Relaxed structures: Cmcm V2B3(010) on C2/m Sr2Ru3O10(110)

9 cells of V2B3(010) on 2 of Sr2Ru3O10(110), with [102] along [001]; the film is strained by −0.4% and −2.0% in the plane and +0.5% along its normal. The learned potential PET-MAD placed the film on the substrate, for up to three pairs of terminations. DFT then relaxed up to 6 Å on each side of the interface, with the rest of the substrate held and the rest of the film rigid, and the same atoms of each slab alone.

The interface (108 B, 60 O, 18 Ru, 12 Sr and 72 V atoms), relaxed in r2SCAN+rVV10:
270
Lattice="1.4082 6.3878 0 -12.3236 0 0 0 0 46.08" pbc="T T F"
O -11.265 1.796 6.868
O -5.103 1.796 6.868
O -5.681 3.879 8.22
O 0.481 3.879 8.22
Ru -6.016 1.875 8.287
Ru 0.146 1.875 8.287
O -4.971 6.368 8.283
O 1.191 6.368 8.283
O -7.809 2.21 8.635
O -1.647 2.21 8.635
Sr -9.457 3.909 8.836
Sr -3.296 3.909 8.836
O -7.753 5.786 8.861
O -1.591 5.786 8.861
Ru -6.103 5.317 9.36
Ru 0.059 5.317 9.36
O -11.477 1.892 10.027
O -5.315 1.892 10.027
O -7.102 4.075 10.533
O -0.94 4.075 10.533
O -10.802 4.956 10.528
O -4.64 4.956 10.528
O -7.687 0.413 10.646
O -1.525 0.413 10.646
Ru -7.244 2.209 10.663
Ru -1.082 2.209 10.663
Sr -10.235 0.177 11.261
Sr -4.074 0.177 11.261
O -9.018 2.523 11.391
O -2.857 2.523 11.391
O -6.813 2.249 12.497
O -0.651 2.249 12.497
Sr -5.695 4.699 12.824
Sr 0.467 4.699 12.824
O -8.862 0.594 13.249
O -2.7 0.594 13.249
O -8.186 4.429 13.164
O -2.024 4.429 13.164
Ru -8.572 2.522 13.301
Ru -2.41 2.522 13.301
O -10.025 6.263 13.575
O -3.863 6.263 13.575
O -10.424 2.875 13.751
O -4.262 2.875 13.751
Ru -8.435 5.841 14.425
Ru -2.273 5.841 14.425
O -7.855 2.419 15.099
O -1.693 2.419 15.099
O -6.845 5.42 15.275
O -0.684 5.42 15.275
Ru -9.707 2.772 15.55
Ru -3.546 2.772 15.55
O -9.417 4.7 15.602
O -3.255 4.7 15.602
O -10.093 0.865 15.687
O -3.931 0.865 15.687
Sr -6.422 0.595 16.026
Sr -0.26 0.595 16.026
O -5.295 3.019 16.504
O -11.42 3.201 16.477
O -3.029 2.607 17.416
O -9.216 2.738 17.442
Sr -7.66 4.622 17.441
Sr -1.681 4.85 17.447
O -1.315 0.056 18.196
Ru -4.811 2.817 18.299
Ru -10.969 3.241 18.288
O -6.156 6.267 18.412
O -5.054 0.903 18.459
O -11.268 1.397 18.492
O -4.177 4.537 18.617
O -10.206 4.935 18.615
O -6.584 3.035 19.015
O -0.406 3.594 19.009
Ru -12.19 0.124 19.519
Sr -2.635 1.404 19.519
Sr -8.878 1.553 19.53
Ru -4.641 6.048 19.589
O -4.506 2.27 20.716
O -10.727 3.061 20.763
O 0.43 5.57 20.819
O -10.638 0.095 20.889
O -6.943 0.985 20.895
O -0.744 1.731 20.878
O -8.188 3.627 20.9
O -5.477 4.766 20.898
Ru -6.318 2.916 20.984
Ru -0.312 3.686 20.96
O -2.3 3.656 21.124
O -2.926 6.209 21.07
V -4.433 1.405 22.352
V -2.418 5.022 22.421
V -10.302 0.103 22.546
V -1.636 2.254 22.53
V -10.923 2.924 22.532
V -8.145 3.7 22.621
V 0.529 5.781 22.614
V -7.348 0.807 22.669
V -5.279 4.478 22.663
B -2.659 0.449 23.297
B -9.165 1.873 23.347
B -6.272 2.631 23.303
B -0.487 3.981 23.285
B 0.251 1.158 23.374
B -3.488 3.291 23.375
B -9.963 4.716 23.354
B -7.068 5.457 23.391
B -4.178 6.15 23.4
B -5.905 1.206 24.214
B -3.068 1.863 24.195
B -0.15 2.575 24.204
B -3.78 4.726 24.241
B -0.914 5.404 24.184
B -10.33 6.126 24.24
B -8.83 0.472 24.272
B -9.574 3.295 24.253
B -6.679 4.019 24.264
V -4.114 0.098 25.108
V -1.238 0.809 25.098
V -10.65 1.521 25.118
V -7.745 2.241 25.131
V -4.859 2.943 25.119
V -1.974 3.647 25.077
V 0.916 4.354 25.118
V -8.509 5.075 25.139
V -5.602 5.796 25.14
B -8.834 0.463 25.994
B -5.925 1.179 25.971
B -3.044 1.872 25.957
B -0.156 2.586 25.96
B -9.581 3.297 25.983
B -6.678 4.011 25.989
B -3.777 4.72 25.979
B -0.902 5.418 25.951
B -10.33 6.136 25.981
B -2.672 0.454 26.839
B 0.213 1.17 26.843
B -3.409 3.293 26.841
B -0.527 4.006 26.84
B -9.958 4.716 26.85
B -4.152 6.141 26.846
B -9.206 1.882 26.855
B -6.308 2.588 26.854
B -7.057 5.428 26.857
V -10.281 0.104 27.705
V -7.386 0.814 27.705
V -4.491 1.524 27.705
V -1.596 2.233 27.705
V -11.025 2.943 27.705
V -8.13 3.653 27.705
V -5.235 4.362 27.705
V -2.34 5.072 27.705
V 0.556 5.782 27.705
B -2.672 0.458 28.571
B 0.222 1.168 28.571
B -9.206 1.878 28.571
B -6.311 2.588 28.571
B -3.416 3.297 28.571
B -0.521 4.007 28.571
B -9.949 4.717 28.571
B -7.054 5.427 28.571
B -4.159 6.136 28.571
B -8.835 0.458 29.515
B -5.94 1.168 29.515
B -3.045 1.877 29.515
B -0.15 2.587 29.515
B -9.578 3.297 29.515
B -6.683 4.007 29.515
B -3.788 4.716 29.515
B -0.893 5.426 29.515
B -10.322 6.136 29.515
V -4.12 0.103 30.189
V -1.225 0.813 30.189
V -10.654 1.523 30.189
V -7.759 2.233 30.189
V -4.864 2.942 30.189
V -1.968 3.652 30.189
V 0.927 4.362 30.189
V -8.502 5.072 30.189
V -5.607 5.782 30.189
V -8.835 0.458 31.834
V -5.94 1.168 31.834
V -3.045 1.878 31.834
V -0.15 2.587 31.834
V -9.579 3.297 31.834
V -6.684 4.007 31.834
V -3.789 4.717 31.834
V -0.894 5.427 31.834
V -10.322 6.136 31.834
B -4.122 0.103 32.508
B -1.226 0.813 32.508
B -10.655 1.522 32.508
B -7.76 2.232 32.508
B -4.865 2.942 32.508
B -1.97 3.652 32.508
B 0.925 4.362 32.508
B -8.503 5.071 32.508
B -5.608 5.781 32.508
B -10.282 0.104 33.451
B -7.387 0.814 33.451
B -4.492 1.523 33.451
B -1.597 2.233 33.451
B -11.025 2.943 33.451
B -8.13 3.653 33.451
B -5.235 4.362 33.451
B -2.34 5.072 33.451
B 0.555 5.782 33.451
V -2.673 0.459 34.318
V 0.222 1.169 34.318
V -9.206 1.879 34.318
V -6.311 2.588 34.318
V -3.416 3.298 34.318
V -0.521 4.008 34.318
V -9.95 4.718 34.318
V -7.055 5.427 34.318
V -4.16 6.137 34.318
B -10.282 0.104 35.181
B -7.387 0.814 35.181
B -4.492 1.524 35.181
B -1.597 2.233 35.181
B -11.026 2.943 35.181
B -8.131 3.653 35.181
B -5.236 4.363 35.181
B -2.341 5.072 35.181
B 0.554 5.782 35.181
B -4.121 0.104 36.045
B -1.226 0.814 36.045
B -10.654 1.524 36.045
B -7.759 2.234 36.045
B -4.864 2.943 36.045
B -1.969 3.653 36.045
B 0.926 4.363 36.045
B -8.503 5.073 36.045
B -5.608 5.782 36.045
V -8.834 0.459 36.87
V -5.939 1.169 36.87
V -3.044 1.879 36.87
V -0.149 2.588 36.87
V -9.578 3.298 36.87
V -6.683 4.008 36.87
V -3.787 4.718 36.87
V -0.892 5.428 36.87
V -10.321 6.137 36.87
B -4.122 0.104 37.78
B -1.227 0.813 37.78
B -10.655 1.523 37.78
B -7.76 2.233 37.78
B -4.865 2.943 37.78
B -1.97 3.653 37.78
B 0.925 4.362 37.78
B -8.504 5.072 37.78
B -5.609 5.782 37.78
B -10.285 0.101 38.755
B -7.39 0.811 38.755
B -4.495 1.521 38.755
B -1.599 2.231 38.755
B -11.028 2.94 38.755
B -8.133 3.65 38.755
B -5.238 4.36 38.755
B -2.343 5.069 38.755
B 0.552 5.779 38.755
V -2.676 0.458 39.276
V 0.219 1.168 39.276
V -9.209 1.878 39.276
V -6.314 2.588 39.276
V -3.419 3.297 39.276
V -0.524 4.007 39.276
V -9.953 4.717 39.276
V -7.058 5.427 39.276
V -4.163 6.136 39.276

The strained slab of Cmcm V2B3(010) alone (108 B and 72 V atoms), relaxed in r2SCAN+rVV10:
180
Lattice="1.4082 6.3878 0 -12.3236 0 0 0 0 30.24" pbc="T T F"
V -10.232 0.076 6.797
V -7.337 0.786 6.797
V -4.442 1.495 6.797
V -1.547 2.205 6.797
V -10.975 2.915 6.797
V -8.08 3.625 6.797
V -5.185 4.334 6.797
V -2.29 5.044 6.797
V 0.605 5.754 6.797
B -2.623 0.431 7.384
B -12.051 1.141 7.384
B -9.156 1.85 7.384
B -6.261 2.56 7.384
B -3.366 3.27 7.384
B -0.471 3.979 7.384
B -9.9 4.689 7.384
B -7.005 5.399 7.384
B -4.109 6.109 7.384
B -8.785 0.431 8.323
B -5.89 1.141 8.323
B -2.994 1.85 8.323
B -0.099 2.56 8.323
B -9.528 3.27 8.323
B -6.633 3.979 8.323
B -3.738 4.689 8.323
B -0.843 5.399 8.323
B -10.271 6.109 8.323
V -4.07 0.076 9.228
V -1.175 0.786 9.228
V -10.604 1.495 9.228
V -7.709 2.205 9.228
V -4.814 2.915 9.228
V -1.919 3.625 9.228
V -11.347 4.334 9.228
V -8.452 5.044 9.228
V -5.557 5.754 9.228
B -8.785 0.431 10.074
B -5.89 1.141 10.074
B -2.994 1.85 10.074
B -0.099 2.56 10.074
B -9.528 3.27 10.074
B -6.633 3.979 10.074
B -3.738 4.689 10.074
B -0.843 5.399 10.074
B -10.271 6.109 10.074
B -2.623 0.431 10.947
B -12.051 1.141 10.947
B -9.156 1.85 10.947
B -6.261 2.56 10.947
B -3.366 3.27 10.947
B -0.471 3.979 10.947
B -9.9 4.689 10.947
B -7.005 5.399 10.947
B -4.11 6.109 10.947
V -10.232 0.076 11.811
V -7.337 0.786 11.811
V -4.442 1.496 11.811
V -1.547 2.205 11.811
V -10.975 2.915 11.811
V -8.08 3.625 11.811
V -5.185 4.335 11.811
V -2.29 5.044 11.811
V 0.605 5.754 11.811
B -2.623 0.43 12.677
B -12.052 1.14 12.677
B -9.157 1.85 12.677
B -6.262 2.56 12.677
B -3.367 3.269 12.677
B -0.472 3.979 12.677
B -9.9 4.689 12.677
B -7.005 5.399 12.677
B -4.11 6.109 12.677
B -8.786 0.43 13.62
B -5.891 1.14 13.62
B -2.995 1.849 13.62
B -0.1 2.559 13.62
B -9.529 3.269 13.62
B -6.634 3.979 13.62
B -3.739 4.688 13.62
B -0.844 5.398 13.62
B -10.272 6.108 13.62
V -4.071 0.075 14.295
V -1.176 0.785 14.295
V -10.604 1.495 14.295
V -7.709 2.205 14.295
V -4.814 2.914 14.295
V -1.919 3.624 14.295
V -11.348 4.334 14.295
V -8.453 5.044 14.295
V -5.558 5.753 14.295
V -8.786 0.43 15.939
V -5.891 1.14 15.939
V -2.996 1.85 15.939
V -0.101 2.559 15.939
V -9.53 3.269 15.939
V -6.635 3.979 15.939
V -3.739 4.689 15.939
V -0.844 5.399 15.939
V -10.273 6.108 15.939
B -4.072 0.075 16.613
B -1.177 0.785 16.613
B -10.606 1.494 16.613
B -7.711 2.204 16.613
B -4.816 2.914 16.613
B -1.921 3.624 16.613
B -11.349 4.334 16.613
B -8.454 5.043 16.613
B -5.559 5.753 16.613
B -10.233 0.076 17.557
B -7.337 0.785 17.557
B -4.442 1.495 17.557
B -1.547 2.205 17.557
B -10.976 2.915 17.557
B -8.081 3.625 17.557
B -5.186 4.334 17.557
B -2.291 5.044 17.557
B 0.604 5.754 17.557
V -2.624 0.431 18.423
V -12.052 1.141 18.423
V -9.157 1.851 18.423
V -6.262 2.56 18.423
V -3.367 3.27 18.423
V -0.472 3.98 18.423
V -9.9 4.69 18.423
V -7.005 5.399 18.423
V -4.11 6.109 18.423
B -10.233 0.076 19.286
B -7.338 0.786 19.286
B -4.443 1.496 19.286
B -1.548 2.205 19.286
B -10.976 2.915 19.286
B -8.081 3.625 19.286
B -5.186 4.335 19.286
B -2.291 5.045 19.286
B 0.604 5.754 19.286
B -4.072 0.076 20.151
B -1.177 0.786 20.151
B -10.605 1.496 20.151
B -7.71 2.206 20.151
B -4.815 2.916 20.151
B -1.92 3.625 20.151
B -11.348 4.335 20.151
B -8.453 5.045 20.151
B -5.558 5.755 20.151
V -8.785 0.431 20.976
V -5.89 1.141 20.976
V -2.995 1.851 20.976
V -0.1 2.561 20.976
V -9.528 3.27 20.976
V -6.633 3.98 20.976
V -3.738 4.69 20.976
V -0.843 5.399 20.976
V -10.272 6.109 20.976
B -4.072 0.076 21.886
B -1.177 0.785 21.886
B -10.606 1.495 21.886
B -7.711 2.205 21.886
B -4.816 2.915 21.886
B -1.921 3.624 21.886
B -11.349 4.334 21.886
B -8.454 5.044 21.886
B -5.559 5.754 21.886
B -10.235 0.073 22.861
B -7.34 0.783 22.861
B -4.445 1.493 22.861
B -1.55 2.203 22.861
B -10.979 2.912 22.861
B -8.084 3.622 22.861
B -5.189 4.332 22.861
B -2.294 5.042 22.861
B 0.601 5.751 22.861
V -2.626 0.43 23.381
V -12.055 1.14 23.381
V -9.16 1.85 23.381
V -6.265 2.56 23.381
V -3.37 3.269 23.381
V -0.475 3.979 23.381
V -9.903 4.689 23.381
V -7.008 5.399 23.381
V -4.113 6.108 23.381
